Relaxed crystal structures

RbY2H6 (I4/mmm), relaxed in PBE:
{"group": "I4/mmm", "cell": {"a": 3.758, "c": 18.489}, "sites": [["Rb", "2a", 0, 0, 0], ["Y", "4e", 0, 0, 0.3248], ["H", "8g", 0, 0.5, 0.1138], ["H", "4d", 0, 0.5, 0.25]]}

RbY2H7 (Cmmm), relaxed in PBE:
{"group": "Cmmm", "cell": {"a": 6.84, "b": 11.259, "c": 4.276}, "sites": [["Rb", "2b", 0.5, 0, 0], ["Y", "4j", 0, 0.1921, 0.5], ["H", "2d", 0, 0, 0.5], ["H", "8q", 0.3135, 0.1516, 0.5], ["H", "4i", 0, 0.2181, 0]]}

RbY2H7 (P-3m1), relaxed in PBE:
{"group": "P-3m1", "cell": {"a": 3.64, "c": 10.127}, "sites": [["Rb", "1a", 0, 0, 0], ["Y", "2d", "1/3", "2/3", 0.3531], ["H", "1b", 0, 0, 0.5], ["H", "2c", 0, 0, 0.2882], ["H", "2d", "2/3", "1/3", 0.4246], ["H", "2d", "2/3", "1/3", 0.188]]}

CsRbCa2H6 (Fm-3m), relaxed in PBE:
{"group": "Fm-3m", "cell": {"a": 9.162}, "sites": [["Rb", "4a", 0, 0, 0], ["Cs", "4b", 0.5, 0.5, 0.5], ["Ca", "8c", 0.25, 0.25, 0.25], ["H", "24d", 0, 0.25, 0.25]]}

RbLi2SrH5 (P4/mmm), relaxed in PBE:
{"group": "P4/mmm", "cell": {"a": 3.957, "c": 8.038}, "sites": [["Rb", "1a", 0, 0, 0], ["Sr", "1b", 0, 0, 0.5], ["Li", "2h", 0.5, 0.5, 0.2869], ["H", "1d", 0.5, 0.5, 0.5], ["H", "4i", 0, 0.5, 0.2699]]}

RbLi2BaH5 (P4/mmm), relaxed in PBE:
{"group": "P4/mmm", "cell": {"a": 4.091, "c": 8.174}, "sites": [["Rb", "1a", 0, 0, 0], ["Ba", "1b", 0, 0, 0.5], ["Li", "2h", 0.5, 0.5, 0.2812], ["H", "1d", 0.5, 0.5, 0.5], ["H", "4i", 0, 0.5, 0.2603]]}

Rb2Li4Ba3H11 (I4/mmm), relaxed in PBE:
{"group": "I4/mmm", "cell": {"a": 4.06, "c": 40.93}, "sites": [["Rb", "4e", 0, 0, 0.1971], ["Ba", "2a", 0, 0, 0], ["Ba", "4e", 0, 0, 0.0977], ["Li", "4e", 0, 0, 0.4517], ["Li", "4e", 0, 0, 0.359], ["H", "2b", 0, 0, 0.5], ["H", "4e", 0, 0, 0.4036], ["H", "8g", 0, 0.5, 0.0486], ["H", "8g", 0, 0.5, 0.1452]]}

RbLiPr2H6 (P4/nmm), relaxed in PBE:
{"group": "P4/nmm", "origin": 2, "cell": {"a": 3.931, "c": 21.261}, "sites": [["Rb", "2c", 0.25, 0.25, 0.6004], ["Pr", "2c", 0.25, 0.25, 0.0664], ["Pr", "2c", 0.25, 0.25, 0.8062], ["Li", "2c", 0.25, 0.25, 0.2739], ["H", "2a", 0.75, 0.25, 0], ["H", "4f", 0.75, 0.25, 0.126], ["H", "2c", 0.25, 0.25, 0.1857], ["H", "4f", 0.75, 0.25, 0.2658]]}
